Relaxed point defects in ZnS (P63mc)

Each is one defect in a periodic cell, named by the atoms that it adds and removes. Nearby atoms may have rearranged, and its site needn't be the most stable one. Unless it was free, the lattice is the bulk crystal's, which may come from another functional.

One interstitial H atom (HS28Zn28, charge +1), loosely relaxed in r2SCAN:
57
Lattice="-7.6173 -6.5968 0 -9.5216 3.2984 0 0 0 -12.4649" pbc="T T T"
Zn -13.303 -3.322 -12.452
Zn -5.733 -3.269 -12.451
Zn -7.584 0.016 -12.453
Zn -3.813 -0.029 -12.451
Zn -9.506 -3.262 -12.45
Zn -11.457 -0.002 -12.45
H -9.503 3.258 -11.162
S -13.324 -3.306 -10.127
S -9.515 -3.295 -10.125
S -5.701 -3.301 -10.128
S -11.429 -0.003 -10.125
S -7.617 -0.009 -10.128
S -3.806 0.007 -10.128
S -9.518 3.293 -9.812
Zn -11.412 -4.392 -9.333
Zn -7.608 -4.263 -9.265
Zn -2.018 -1.166 -9.257
Zn -13.326 -1.112 -9.332
Zn -9.524 -1.093 -9.333
Zn -5.704 -1.099 -9.342
Zn -7.498 2.129 -9.259
S -11.415 -4.399 -7.01
S -7.618 -4.39 -6.956
S -13.334 -1.104 -7.009
S -9.522 -1.09 -7.009
S -5.712 -1.099 -7.019
S -1.912 -1.105 -6.951
S -7.604 2.195 -6.951
Zn -13.304 -3.299 -6.221
Zn -9.533 -3.281 -6.221
Zn -5.699 -3.29 -6.227
Zn -11.437 -0.024 -6.22
Zn -7.614 -0.023 -6.222
Zn -3.829 0.006 -6.224
Zn -9.521 3.294 -6.205
S -13.305 -3.31 -3.899
S -9.518 -3.274 -3.899
S -5.707 -3.278 -3.903
S -11.446 -0.014 -3.897
S -7.602 -0.015 -3.899
S -3.829 -0.004 -3.901
S -7.615 -6.595 -3.843
Zn -9.585 -5.464 -3.175
Zn -15.171 -2.166 -3.174
Zn -9.524 1.027 -3.174
Zn -11.424 -2.203 -3.1
Zn -7.613 -2.206 -3.108
Zn -3.807 -2.195 -3.111
Zn -5.72 1.097 -3.109
Zn -7.614 -6.588 -0.878
S -9.569 -5.464 -0.808
S -15.181 -2.169 -0.807
S -11.423 -2.197 -0.766
S -7.619 -2.183 -0.774
S -3.815 -2.207 -0.777
S -9.524 1.047 -0.806
S -5.699 1.097 -0.776

One interstitial H atom (HS28Zn28, charge -1), loosely relaxed in r2SCAN:
57
Lattice="-7.6173 -6.5968 0 -9.5216 3.2984 0 0 0 -12.4649" pbc="T T T"
Zn -11.438 -0.018 -12.424
Zn -7.618 0.019 -12.432
S -13.19 -3.4 -10.281
S -9.426 -3.291 -10.152
S -5.747 -3.158 -10.242
S -3.804 -0.005 -10.171
S -0.124 -0.032 -10.249
S -11.54 -0.1 -10.125
S -7.669 0.16 -10.13
Zn -7.476 -4.472 -9.375
Zn -11.311 -4.398 -9.413
Zn -1.947 -1.212 -9.421
Zn -9.533 -1.052 -9.445
Zn -5.792 -0.985 -9.424
Zn -13.755 -1.361 -9.252
Zn -7.612 2.61 -9.27
H -15.166 -2.248 -8.749
S -11.426 -4.398 -7.064
S -9.508 -1.099 -7.071
S -5.698 -1.117 -7.073
S -1.891 -1.09 -7.063
S -7.633 -4.379 -7.022
S -13.285 -1.08 -6.968
S -7.594 2.153 -6.962
Zn -17.113 -3.295 -6.288
Zn -13.328 -3.293 -6.254
Zn -9.535 -3.289 -6.283
Zn -5.703 -3.317 -6.273
Zn -7.603 -0.05 -6.276
Zn -11.382 0.02 -6.277
Zn -3.806 -0.003 -6.303
S -3.795 0.004 -3.962
S -13.317 -3.311 -3.914
S -9.515 -3.296 -3.949
S -5.714 -3.298 -3.926
S -11.404 0.015 -3.943
S -7.625 -0.008 -3.939
S -9.517 3.295 -3.944
Zn -9.519 -5.495 -3.165
Zn -15.232 -2.205 -3.152
Zn -11.409 -2.188 -3.171
Zn -3.796 -2.198 -3.17
Zn -5.714 1.073 -3.166
Zn -7.622 -2.197 -3.144
Zn -9.513 1.098 -3.132
S -11.398 -2.194 -0.854
S -9.542 -5.483 -0.838
S -15.231 -2.199 -0.815
S -7.626 -2.182 -0.819
S -3.782 -2.2 -0.845
S -9.535 1.073 -0.807
S -5.714 1.078 -0.845
Zn -13.293 -3.312 -0.097
Zn -5.702 -3.272 -0.069
Zn -0.022 -0.014 -0.076
Zn -9.512 -3.292 -0.002
Zn -3.81 -0.005 -0.032

One interstitial H atom (HS28Zn28, atomic moments summing to 0.6 μB), loosely relaxed in r2SCAN:
57
Lattice="-7.6173 -6.5968 0 -9.5216 3.2984 0 0 0 -12.4649" pbc="T T T"
S -13.297 -3.337 -10.213
S -9.511 -3.294 -10.172
S -5.731 -3.263 -10.186
S -11.466 -0.012 -10.156
S -7.645 0.026 -10.162
S -3.812 0.001 -10.178
S -0.041 -0.004 -10.198
Zn -11.392 -4.405 -9.386
Zn -7.611 -4.402 -9.388
Zn -13.402 -1.143 -9.359
Zn -9.541 -1.087 -9.39
Zn -5.736 -1.063 -9.396
Zn -1.927 -1.12 -9.38
Zn -7.63 2.263 -9.377
H -15.048 -2.253 -8.718
S -11.427 -4.398 -7.051
S -9.516 -1.095 -7.05
S -5.711 -1.098 -7.06
S -7.623 -4.383 -7.044
S -13.316 -1.085 -7.016
S -1.903 -1.096 -7.041
S -7.604 2.187 -7.03
Zn -17.131 -3.294 -6.282
Zn -13.327 -3.296 -6.257
Zn -9.53 -3.294 -6.27
Zn -5.715 -3.296 -6.266
Zn -11.407 0.009 -6.261
Zn -7.615 -0.016 -6.265
Zn -3.812 -0.001 -6.272
S -7.617 -6.596 -3.951
S -13.329 -3.302 -3.928
S -9.514 -3.3 -3.939
S -5.714 -3.303 -3.932
S -11.421 0.01 -3.934
S -7.627 0.006 -3.933
S -3.799 0.004 -3.94
Zn -9.518 -5.499 -3.155
Zn -15.24 -2.204 -3.155
Zn -11.419 -2.196 -3.174
Zn -7.618 -2.196 -3.158
Zn -3.809 -2.199 -3.162
Zn -5.714 1.089 -3.164
Zn -9.524 1.105 -3.144
S -9.535 -5.49 -0.818
S -15.236 -2.192 -0.814
S -11.423 -2.197 -0.843
S -7.626 -2.19 -0.822
S -3.806 -2.204 -0.826
S -9.531 1.092 -0.807
S -5.718 1.095 -0.831
Zn -13.324 -3.3 -0.078
Zn -0.009 0.002 -0.06
Zn -9.523 -3.29 -0.039
Zn -5.717 -3.285 -0.048
Zn -11.435 -0.007 -0.021
Zn -7.619 0.01 -0.025
Zn -3.814 -0.002 -0.047

One interstitial Ag atom (AgS28Zn28, charge +1), loosely relaxed in r2SCAN:
57
Lattice="-7.6173 -6.5968 0 -9.5216 3.2984 0 0 0 -12.4649" pbc="T T T"
S -7.615 -6.595 -10.16
S -13.346 -3.306 -10.15
S -9.596 -3.276 -10.164
S -7.603 -0.085 -10.168
S -11.363 0.061 -10.159
S -5.708 -3.306 -10.144
S -3.807 0.007 -10.134
Zn -7.745 -4.327 -9.416
Zn -13.198 -1.034 -9.425
Zn -7.62 2.046 -9.415
Zn -11.456 -4.409 -9.345
Zn -9.521 -1.099 -9.343
Zn -5.678 -1.112 -9.348
Zn -1.906 -1.057 -9.338
Ag -15.237 -2.2 -8.198
S -11.441 -4.408 -7.017
S -7.683 -4.34 -6.971
S -13.259 -1.054 -6.979
S -9.514 -1.095 -7.02
S -5.696 -1.097 -7.024
S -1.911 -1.085 -7.011
S -7.627 2.121 -6.969
Zn -13.303 -3.324 -6.183
Zn -9.622 -3.256 -6.187
Zn -5.7 -3.249 -6.175
Zn -7.606 -0.103 -6.184
Zn -3.811 0 -6.211
Zn -0.046 -0.01 -6.181
Zn -11.34 0.058 -6.179
S -7.615 -6.592 -3.885
S -13.332 -3.302 -3.883
S -9.53 -3.299 -3.885
S -5.708 -3.302 -3.874
S -11.419 0.011 -3.878
S -7.614 -0.005 -3.881
S -3.803 0.01 -3.896
Zn -9.525 -5.502 -3.103
Zn -15.234 -2.202 -3.107
Zn -11.432 -2.195 -3.111
Zn -7.622 -2.208 -3.11
Zn -3.806 -2.187 -3.108
Zn -9.512 1.101 -3.108
Zn -5.708 1.094 -3.103
S -9.531 -5.494 -0.771
S -15.23 -2.191 -0.777
S -11.435 -2.188 -0.789
S -7.622 -2.214 -0.784
S -3.802 -2.2 -0.778
S -9.505 1.1 -0.781
S -5.706 1.099 -0.773
Zn -7.615 -6.587 -0.042
Zn -13.33 -3.296 -0.037
Zn -9.534 -3.291 -0.041
Zn -5.706 -3.293 -0.03
Zn -11.412 0.011 -0.039
Zn -7.607 -0.013 -0.045
Zn -3.807 -0.002 -0.001

One interstitial Ag atom (AgS28Zn28, charge -1), loosely relaxed in r2SCAN:
57
Lattice="-7.6173 -6.5968 0 -9.5216 3.2984 0 0 0 -12.4649" pbc="T T T"
Zn -9.532 -3.304 -12.443
Zn -11.426 0.004 -12.449
Zn -7.605 -0.012 -12.448
S -5.692 -3.21 -10.253
S -0.073 -0.042 -10.273
S -13.272 -3.344 -10.237
S -9.459 -3.305 -10.116
S -11.45 -0.029 -10.124
S -7.642 0.034 -10.123
S -3.803 0.012 -10.149
Zn -11.388 -4.378 -9.395
Zn -5.723 -1.07 -9.398
Zn -1.909 -1.114 -9.396
Zn -7.55 -4.431 -9.329
Zn -13.376 -1.125 -9.343
Zn -9.527 -1.098 -9.335
Zn -7.637 2.244 -9.328
Ag -15.249 -2.221 -7.913
S -11.508 -4.389 -7.052
S -5.632 -1.188 -7.059
S -1.864 -1 -7.054
S -9.543 -1.074 -7.006
S -7.85 -4.201 -6.86
S -13.12 -0.995 -6.896
S -7.617 1.887 -6.867
Zn -7.562 -6.543 -6.277
Zn -3.805 0.016 -6.283
Zn -5.697 -3.358 -6.234
Zn -13.397 -3.318 -6.243
Zn -11.291 0.173 -6.171
Zn -9.753 -3.194 -6.138
Zn -7.551 -0.268 -6.146
S -17.133 -3.299 -3.922
S -13.335 -3.296 -3.898
S -5.702 -3.302 -3.889
S -11.384 0.049 -3.86
S -3.793 0.012 -3.948
S -9.577 -3.267 -3.83
S -7.602 -0.054 -3.832
Zn -9.52 -5.493 -3.156
Zn -3.796 -2.178 -3.152
Zn -5.701 1.089 -3.151
Zn -15.24 -2.203 -3.129
Zn -11.462 -2.157 -3.098
Zn -7.624 -2.243 -3.092
Zn -9.479 1.108 -3.092
S -9.555 -5.479 -0.824
S -15.234 -2.196 -0.805
S -11.423 -2.187 -0.784
S -7.642 -2.213 -0.776
S -3.777 -2.182 -0.822
S -9.508 1.07 -0.774
S -5.716 1.077 -0.82
Zn -13.318 -3.318 -0.058
Zn -5.693 -3.27 -0.071
Zn -0.034 -0.006 -0.085
Zn -3.811 0.006 -0.004

One interstitial Ag atom (AgS28Zn28, atomic moments summing to 0.6 μB), relaxed in r2SCAN:
57
Lattice="-7.6173 -6.5968 0 -9.5216 3.2984 0 0 0 -12.4649" pbc="T T T"
S -13.305 -3.331 -10.2
S -5.701 -3.247 -10.206
S -0.04 -0.016 -10.22
S -9.519 -3.289 -10.141
S -11.413 0.004 -10.14
S -7.625 -0.018 -10.143
S -3.798 0.009 -10.145
Zn -11.417 -4.393 -9.382
Zn -7.634 -4.374 -9.389
Zn -13.301 -1.086 -9.394
Zn -5.698 -1.085 -9.388
Zn -1.905 -1.094 -9.38
Zn -7.631 2.156 -9.391
Zn -9.523 -1.097 -9.34
Ag -15.249 -2.218 -7.996
S -5.668 -1.137 -7.05
S -11.468 -4.4 -7.04
S -9.524 -1.086 -7.012
S -1.895 -1.045 -7.038
S -7.765 -4.281 -6.922
S -13.192 -1.023 -6.942
S -7.624 2.009 -6.922
Zn -7.628 -6.585 -6.217
Zn -13.336 -3.324 -6.209
Zn -5.701 -3.29 -6.205
Zn -9.682 -3.227 -6.157
Zn -7.577 -0.18 -6.161
Zn -3.812 0.008 -6.245
Zn -11.314 0.111 -6.177
S -17.134 -3.296 -3.898
S -13.335 -3.296 -3.889
S -9.549 -3.288 -3.854
S -5.706 -3.302 -3.885
S -11.402 0.03 -3.87
S -7.609 -0.026 -3.852
S -3.8 0.01 -3.919
Zn -9.524 -5.502 -3.122
Zn -15.237 -2.199 -3.109
Zn -11.442 -2.177 -3.108
Zn -7.622 -2.224 -3.099
Zn -3.8 -2.184 -3.128
Zn -9.501 1.104 -3.094
Zn -5.704 1.095 -3.122
S -9.544 -5.486 -0.794
S -15.23 -2.193 -0.785
S -11.425 -2.19 -0.791
S -7.631 -2.211 -0.781
S -3.787 -2.188 -0.801
S -9.512 1.081 -0.773
S -5.714 1.086 -0.795
Zn -5.698 -3.277 -0.052
Zn -0.017 0 -0.065
Zn -13.319 -3.309 -0.048
Zn -9.529 -3.296 -0.01
Zn -11.425 0.001 -0.008
Zn -7.609 -0.014 -0.01
Zn -3.81 0.003 -0.004

One interstitial Cu atom (CuS28Zn28, charge +1), relaxed in r2SCAN:
57
Lattice="-7.6173 -6.5968 0 -9.5216 3.2984 0 0 0 -12.4649" pbc="T T T"
Cu -15.253 -2.195 -10.917
S -3.809 0.005 -10.151
S -13.32 -3.315 -10.129
S -9.526 -3.294 -10.14
S -5.701 -3.273 -10.129
S -11.41 0.008 -10.143
S -7.626 -0.014 -10.139
S -0.02 -0.014 -10.139
Zn -11.358 -4.431 -9.311
Zn -7.665 -4.363 -9.295
Zn -13.268 -1.071 -9.302
Zn -9.522 -1.099 -9.333
Zn -1.976 -1.138 -9.311
Zn -5.71 -1.015 -9.313
Zn -7.619 2.135 -9.289
S -11.423 -4.397 -7.004
S -7.62 -4.39 -6.99
S -13.33 -1.097 -6.998
S -9.521 -1.094 -7.013
S -5.713 -1.095 -7.01
S -1.913 -1.103 -7.003
S -7.615 2.202 -6.985
Zn -13.325 -3.3 -6.218
Zn -9.528 -3.287 -6.213
Zn -5.711 -3.295 -6.226
Zn -11.422 -0.004 -6.214
Zn -7.624 -0.008 -6.219
Zn -3.813 0.001 -6.216
Zn -0.012 -0.002 -6.227
S -13.318 -3.305 -3.89
S -9.522 -3.303 -3.892
S -5.713 -3.29 -3.894
S -11.421 0.007 -3.892
S -7.624 0 -3.897
S -3.807 0.007 -3.895
S -0.008 -0.004 -3.903
Zn -15.236 -2.203 -3.223
Zn -9.526 -5.5 -3.123
Zn -11.417 -2.192 -3.124
Zn -7.628 -2.2 -3.126
Zn -3.802 -2.196 -3.131
Zn -9.518 1.096 -3.121
Zn -5.722 1.087 -3.127
S -9.539 -5.483 -0.783
S -15.228 -2.196 -0.809
S -11.409 -2.193 -0.792
S -7.628 -2.19 -0.788
S -3.789 -2.194 -0.793
S -9.523 1.08 -0.782
S -5.717 1.087 -0.788
Zn -13.266 -3.329 -0.058
Zn -5.706 -3.223 -0.058
Zn -0.058 -0.031 -0.066
Zn -9.515 -3.291 -0.008
Zn -11.428 -0.002 -0.011
Zn -7.618 0.004 -0.005
Zn -3.81 0.002 -0.023

One interstitial Cu atom (CuS28Zn28, charge -1), loosely relaxed in r2SCAN:
57
Lattice="-7.6173 -6.5968 0 -9.5216 3.2984 0 0 0 -12.4649" pbc="T T T"
Zn -3.812 0 -12.456
Zn -9.514 -3.298 -12.391
Zn -11.438 -0.012 -12.403
Zn -7.616 0.007 -12.401
S -13.19 -3.391 -10.275
S -5.699 -3.117 -10.29
S -0.151 -0.085 -10.304
S -9.348 -3.338 -10.079
S -11.525 -0.118 -10.09
S -3.8 0.01 -10.139
S -7.676 0.147 -10.089
Zn -11.291 -4.379 -9.406
Zn -1.953 -1.208 -9.41
Zn -9.523 -1.106 -9.398
Zn -5.776 -0.988 -9.418
Zn -7.306 -4.573 -9.335
Zn -13.598 -1.249 -9.347
Zn -7.635 2.51 -9.337
Cu -15.217 -2.215 -7.773
S -5.696 -1.117 -7.062
S -1.896 -1.072 -7.052
S -11.44 -4.388 -7.046
S -9.528 -1.086 -7.031
S -7.708 -4.325 -6.889
S -13.258 -1.044 -6.91
S -7.62 2.084 -6.887
Zn -3.812 0.007 -6.291
Zn -13.319 -3.317 -6.211
Zn -5.716 -3.276 -6.205
Zn -9.619 -3.238 -6.181
Zn -7.599 -0.125 -6.186
Zn -0.014 0.005 -6.218
Zn -11.353 0.071 -6.2
S -3.802 0.011 -3.955
S -13.323 -3.301 -3.881
S -9.55 -3.279 -3.869
S -5.71 -3.292 -3.874
S -11.4 0.023 -3.886
S -7.619 -0.028 -3.871
S -0.004 -0.004 -3.886
Zn -9.537 -5.489 -3.142
Zn -15.236 -2.201 -3.117
Zn -11.429 -2.173 -3.098
Zn -7.633 -2.213 -3.094
Zn -3.788 -2.179 -3.147
Zn -9.506 1.09 -3.093
Zn -5.71 1.079 -3.143
S -9.565 -5.465 -0.82
S -15.237 -2.197 -0.793
S -11.398 -2.192 -0.791
S -7.649 -2.187 -0.786
S -3.765 -2.186 -0.828
S -9.529 1.054 -0.781
S -5.721 1.065 -0.82
Zn -13.3 -3.321 -0.084
Zn -5.7 -3.253 -0.097
Zn -0.049 -0.018 -0.111

One interstitial Cu atom (CuS28Zn28, atomic moments summing to 0.6 μB), relaxed in r2SCAN:
57
Lattice="-7.6173 -6.5968 0 -9.5216 3.2984 0 0 0 -12.4649" pbc="T T T"
Zn -9.52 -3.298 -12.444
Zn -11.429 -0.004 -12.449
Zn -7.614 0.003 -12.445
S -13.274 -3.343 -10.207
S -5.704 -3.22 -10.213
S -0.063 -0.035 -10.224
S -9.444 -3.314 -10.116
S -11.463 -0.041 -10.121
S -3.804 0.008 -10.144
S -7.644 0.061 -10.119
Zn -7.508 -4.454 -9.373
Zn -11.368 -4.388 -9.394
Zn -13.414 -1.15 -9.385
Zn -9.522 -1.1 -9.376
Zn -1.924 -1.134 -9.392
Zn -5.736 -1.049 -9.401
Zn -7.629 2.302 -9.37
Cu -15.227 -2.216 -7.78
S -5.698 -1.097 -7.055
S -11.433 -4.401 -7.043
S -7.667 -4.352 -6.964
S -13.287 -1.065 -6.98
S -9.525 -1.093 -7.028
S -1.914 -1.085 -7.041
S -7.622 2.126 -6.959
Zn -13.3 -3.325 -6.204
Zn -9.603 -3.256 -6.196
Zn -5.71 -3.251 -6.202
Zn -7.607 -0.101 -6.195
Zn -3.813 0.005 -6.248
Zn -0.039 -0.016 -6.21
Zn -11.363 0.053 -6.2
S -13.33 -3.296 -3.89
S -9.53 -3.292 -3.884
S -5.712 -3.297 -3.886
S -11.415 0.014 -3.889
S -7.618 -0.01 -3.881
S -3.803 0.009 -3.92
S -9.519 3.298 -3.897
Zn -9.526 -5.499 -3.122
Zn -15.237 -2.199 -3.11
Zn -11.425 -2.189 -3.108
Zn -7.625 -2.205 -3.099
Zn -3.801 -2.187 -3.125
Zn -9.515 1.096 -3.1
Zn -5.712 1.092 -3.122
S -9.543 -5.484 -0.796
S -15.231 -2.194 -0.783
S -11.413 -2.195 -0.79
S -7.635 -2.194 -0.78
S -3.786 -2.192 -0.801
S -9.522 1.077 -0.778
S -5.716 1.083 -0.798
Zn -13.313 -3.31 -0.052
Zn -5.705 -3.272 -0.055
Zn -0.02 -0.006 -0.067
Zn -3.81 0.002 -0.003

One interstitial N atom (NS28Zn28, charge -3), loosely relaxed in r2SCAN:
57
Lattice="-7.6173 -6.5968 0 -9.5216 3.2984 0 0 0 -12.4649" pbc="T T T"
Zn -13.636 -3.497 -12.36
Zn -7.651 0.391 -12.38
Zn -9.19 3.16 -12.369
N -7.625 2.214 -11.769
S -9.52 -3.27 -10.118
S -5.678 -3.323 -10.141
S -3.848 0.022 -10.135
S -11.403 0.076 -10.135
S -7.788 -6.432 -9.942
S -13.131 -3.202 -9.939
S -7.633 -0.193 -9.934
Zn -7.615 2.223 -9.83
Zn -11.349 -4.404 -9.284
Zn -7.624 -4.286 -9.289
Zn -9.575 -1.112 -9.292
Zn -5.699 -1.149 -9.335
Zn -13.265 -1.044 -9.329
Zn -1.959 -1.035 -9.322
S -7.614 2.218 -7.139
S -13.381 -1.063 -6.983
S -5.677 -1.05 -6.99
S -1.895 -1.128 -6.974
S -11.389 -4.404 -6.934
S -7.628 -4.314 -6.934
S -9.563 -1.101 -6.941
Zn -17.087 -3.288 -6.309
Zn -13.378 -3.315 -6.289
Zn -7.63 0.068 -6.297
Zn -5.723 -3.219 -6.2
Zn -11.48 -0.021 -6.204
Zn -3.757 -0.009 -6.198
Zn -9.534 -3.274 -6.117
S -17.114 -3.285 -3.978
S -13.358 -3.294 -3.958
S -7.623 0.045 -3.956
S -5.742 -3.191 -3.903
S -11.497 -0.044 -3.909
S -3.707 0.001 -3.9
S -9.524 -3.279 -3.799
Zn -15.244 -2.12 -3.175
Zn -9.576 1.093 -3.186
Zn -5.661 1.088 -3.175
Zn -9.439 -5.506 -3.018
Zn -11.491 -2.235 -3.03
Zn -3.813 -2.179 -3.044
Zn -7.637 -2.106 -3.018
S -15.214 -1.878 -0.952
S -9.803 0.99 -0.964
S -5.449 0.955 -0.954
S -9.301 -5.507 -0.71
S -11.564 -2.365 -0.729
S -3.815 -2.187 -0.736
S -7.721 -1.97 -0.713
Zn -9.53 -3.281 -0.017
Zn -5.83 -3.115 -0.043
Zn -11.516 -0.157 -0.045
Zn -3.609 0.023 -0.041

One interstitial N atom (NS28Zn28, charge -1), relaxed in r2SCAN:
57
Lattice="-7.6173 -6.5968 0 -9.5216 3.2984 0 0 0 -12.4649" pbc="T T T"
Zn -3.823 0.013 -12.452
Zn -9.482 -3.353 -12.37
Zn -13.31 -3.305 -12.439
Zn -5.69 -3.307 -12.444
Zn -11.401 -0.018 -12.443
Zn -7.623 0.007 -12.425
S -0.65 0.075 -10.363
S -13.218 -3.31 -10.118
S -5.622 -3.204 -10.122
S -11.449 -0.099 -10.125
S -3.99 0.043 -10.133
S -7.706 0.112 -10.1
S -9.37 -3.299 -10.041
Zn -2.213 -1.249 -9.392
Zn -11.296 -4.381 -9.329
Zn -13.34 -1.145 -9.312
Zn -9.52 -1.105 -9.307
Zn -5.847 -1.023 -9.306
N -16.567 -3.016 -9.166
Zn -7.488 2.296 -9.232
Zn -7.352 -4.328 -9.146
Zn -17.062 -3.279 -7.181
S -1.949 -1.114 -7.082
S -11.37 -4.371 -6.981
S -13.321 -1.102 -6.972
S -9.507 -1.059 -6.966
S -5.688 -1.097 -6.975
S -7.456 2.133 -6.869
S -7.599 -4.252 -6.826
Zn -11.417 0.025 -6.211
Zn -3.789 0.029 -6.216
Zn -13.26 -3.285 -6.135
Zn -5.655 -3.273 -6.122
Zn -9.529 -3.238 -6.135
Zn -7.585 -0.035 -6.139
S -17.123 -3.298 -3.984
S -11.412 0.005 -3.883
S -3.789 0.004 -3.888
S -13.299 -3.277 -3.813
S -9.506 -3.269 -3.82
S -5.672 -3.305 -3.8
S -7.599 -0.017 -3.825
Zn -9.448 -5.527 -3.161
Zn -9.508 1.17 -3.155
Zn -15.297 -2.255 -3.094
Zn -3.772 -2.186 -3.081
Zn -5.693 1.102 -3.101
Zn -11.4 -2.182 -3.042
Zn -7.588 -2.206 -3.044
S -9.565 -5.497 -0.83
S -9.517 1.05 -0.815
S -5.73 1.099 -0.768
S -15.237 -2.22 -0.723
S -11.386 -2.227 -0.721
S -7.605 -2.211 -0.707
S -3.778 -2.202 -0.746
Zn -9.548 3.249 -0.074

One interstitial N atom (NS28Zn28, charge +1, atomic moments summing to 1.4 μB), loosely relaxed in r2SCAN:
57
Lattice="-7.6173 -6.5968 0 -9.5216 3.2984 0 0 0 -12.4649" pbc="T T T"
Zn -5.715 -3.265 -12.433
Zn -7.634 0.051 -12.419
Zn -3.898 0.087 -12.416
Zn -9.571 3.207 -12.442
Zn -9.179 -3.483 -12.313
Zn -13.556 -3.199 -12.297
Zn -11.6 0.151 -12.298
S -7.65 -6.582 -10.128
S -9.547 -3.284 -10.085
S -5.742 -3.276 -10.114
S -7.639 0.025 -10.102
S -3.842 0.025 -10.104
S -13.393 -3.269 -10.02
S -11.469 0.042 -10.019
Zn -11.469 -4.39 -9.322
Zn -7.619 -4.395 -9.315
Zn -13.385 -1.057 -9.272
Zn -9.533 -1.059 -9.327
Zn -5.739 -1.077 -9.314
Zn -1.931 -1.038 -9.298
Zn -7.684 2.207 -9.287
S -11.453 -4.378 -6.994
S -7.613 -4.399 -6.997
S -13.362 -1.071 -6.954
S -9.544 -1.079 -6.996
S -5.745 -1.077 -6.99
S -1.949 -1.055 -6.977
S -7.661 2.196 -6.969
Zn -13.38 -3.293 -6.26
Zn -9.517 -3.301 -6.295
Zn -11.451 0.043 -6.255
Zn -5.741 -3.269 -6.204
Zn -7.645 0.002 -6.195
Zn -3.858 0.027 -6.2
Zn -0.032 0.004 -6.2
S -9.474 -3.326 -3.96
S -13.391 -3.293 -3.912
S -5.734 -3.293 -3.874
S -7.644 0.023 -3.856
S -3.838 0.039 -3.862
S -0.019 -0.004 -3.875
S -11.459 0.054 -3.906
Zn -11.435 -2.198 -3.575
Zn -9.532 -5.508 -3.107
Zn -15.279 -2.179 -3.093
Zn -7.624 -2.177 -3.118
Zn -3.855 -2.169 -3.107
Zn -9.545 1.101 -3.077
Zn -5.743 1.122 -3.07
S -10.974 -2.458 -1.183
S -9.543 -5.547 -0.757
S -15.363 -2.157 -0.758
S -7.581 -2.143 -0.774
S -3.882 -2.104 -0.773
S -9.61 1.011 -0.738
S -5.76 1.237 -0.733
N -12.084 -1.819 -0.27

One interstitial N atom (NS28Zn28, charge -2, atomic moments summing to 0.8 μB), relaxed in r2SCAN:
57
Lattice="-7.6173 -6.5968 0 -9.5216 3.2984 0 0 0 -12.4649" pbc="T T T"
Zn -5.494 -3.509 -12.327
Zn -11.627 -0.253 -12.319
N -13.335 -1.089 -11.746
S -7.602 -6.523 -10.164
S -13.354 -3.357 -10.065
S -9.554 -3.256 -10.149
S -3.795 0.011 -10.128
S -7.601 0.056 -10.14
S -5.893 -3.133 -9.959
S -11.226 0.127 -9.957
Zn -13.329 -0.973 -9.741
Zn -11.431 -4.384 -9.373
Zn -7.686 -4.348 -9.324
Zn -9.432 -1.078 -9.291
Zn -5.725 -0.982 -9.278
Zn -1.853 -1.008 -9.323
Zn -7.658 2.23 -9.34
S -13.331 -1.082 -7.143
S -11.409 -4.366 -7.02
S -7.615 -4.422 -6.989
S -9.481 -1.11 -6.952
S -1.945 -1.077 -6.987
S -7.635 2.199 -6.986
S -5.711 -1.05 -6.944
Zn -5.668 -3.31 -6.287
Zn -13.335 -3.236 -6.292
Zn -11.464 -0.027 -6.292
Zn -9.491 -3.317 -6.212
Zn -7.616 0.017 -6.15
Zn -0.033 -0.026 -6.227
Zn -3.816 0.058 -6.197
S -13.335 -3.301 -3.959
S -5.692 -3.319 -3.951
S -11.44 -0.018 -3.956
S -9.441 -3.331 -3.91
S -3.836 0.035 -3.883
S -9.576 3.223 -3.927
S -7.627 -0.005 -3.829
Zn -15.287 -2.241 -3.203
Zn -11.385 -2.237 -3.2
Zn -9.524 -5.519 -3.082
Zn -3.808 -2.198 -3.132
Zn -7.555 -2.226 -3.043
Zn -9.568 1.044 -3.036
Zn -5.737 1.138 -3.039
S -11.193 -2.366 -0.954
S -15.477 -2.347 -0.955
S -3.79 -2.075 -0.853
S -9.55 -5.55 -0.764
S -7.437 -2.256 -0.73
S -9.631 0.916 -0.726
S -5.774 1.246 -0.733
Zn -9.612 3.123 -0.054
Zn -9.351 -3.339 -0.047
Zn -13.349 -2.951 -0.006
Zn -7.606 -0.02 -0.034
Zn -3.915 0.073 -0.02

One interstitial N atom (NS28Zn28, atomic moments summing to 0.7 μB), loosely relaxed in r2SCAN:
57
Lattice="-7.6173 -6.5968 0 -9.5216 3.2984 0 0 0 -12.4649" pbc="T T T"
Zn -9.538 3.165 -12.454
Zn -9.302 -3.502 -12.404
Zn -5.72 -3.293 -12.442
Zn -7.64 0.022 -12.445
Zn -11.682 0.088 -12.372
Zn -3.907 0.107 -12.44
Zn -13.444 -3.145 -12.268
S -9.556 -3.302 -10.127
S -5.743 -3.282 -10.11
S -7.662 0.01 -10.109
S -3.856 0.03 -10.11
S -0.031 -0.003 -10.126
S -13.416 -3.289 -9.972
S -11.482 0.049 -10.047
Zn -9.566 -1.081 -9.355
Zn -11.47 -4.383 -9.323
Zn -7.631 -4.4 -9.343
Zn -13.375 -1.064 -9.277
Zn -5.753 -1.078 -9.329
Zn -1.945 -1.045 -9.317
Zn -7.694 2.186 -9.262
S -11.459 -4.373 -6.991
S -7.612 -4.396 -7.014
S -13.364 -1.068 -6.958
S -9.545 -1.078 -7.007
S -5.748 -1.075 -6.995
S -1.951 -1.044 -6.985
S -7.656 2.196 -6.94
Zn -9.517 -3.3 -6.292
Zn -11.453 0.049 -6.261
Zn -13.374 -3.282 -6.215
Zn -5.744 -3.27 -6.202
Zn -7.65 -0.004 -6.174
Zn -3.86 0.034 -6.196
Zn -0.033 0.012 -6.187
S -9.448 -3.326 -3.978
S -13.341 -3.257 -3.888
S -5.732 -3.293 -3.876
S -0.006 -0.002 -3.869
S -11.459 0.094 -3.933
S -3.842 0.059 -3.864
S -7.633 0.031 -3.84
Zn -11.366 -2.141 -3.448
Zn -9.528 -5.499 -3.095
Zn -15.252 -2.184 -3.079
Zn -7.621 -2.177 -3.09
Zn -3.861 -2.151 -3.111
Zn -9.547 1.097 -3.052
Zn -5.731 1.164 -3.041
S -10.899 -2.402 -1.211
S -9.51 -5.623 -0.76
S -7.577 -2.186 -0.758
S -3.935 -2.063 -0.791
S -15.336 -2.184 -0.749
S -9.63 0.977 -0.727
S -5.772 1.26 -0.712
N -12.092 -1.802 -0.268
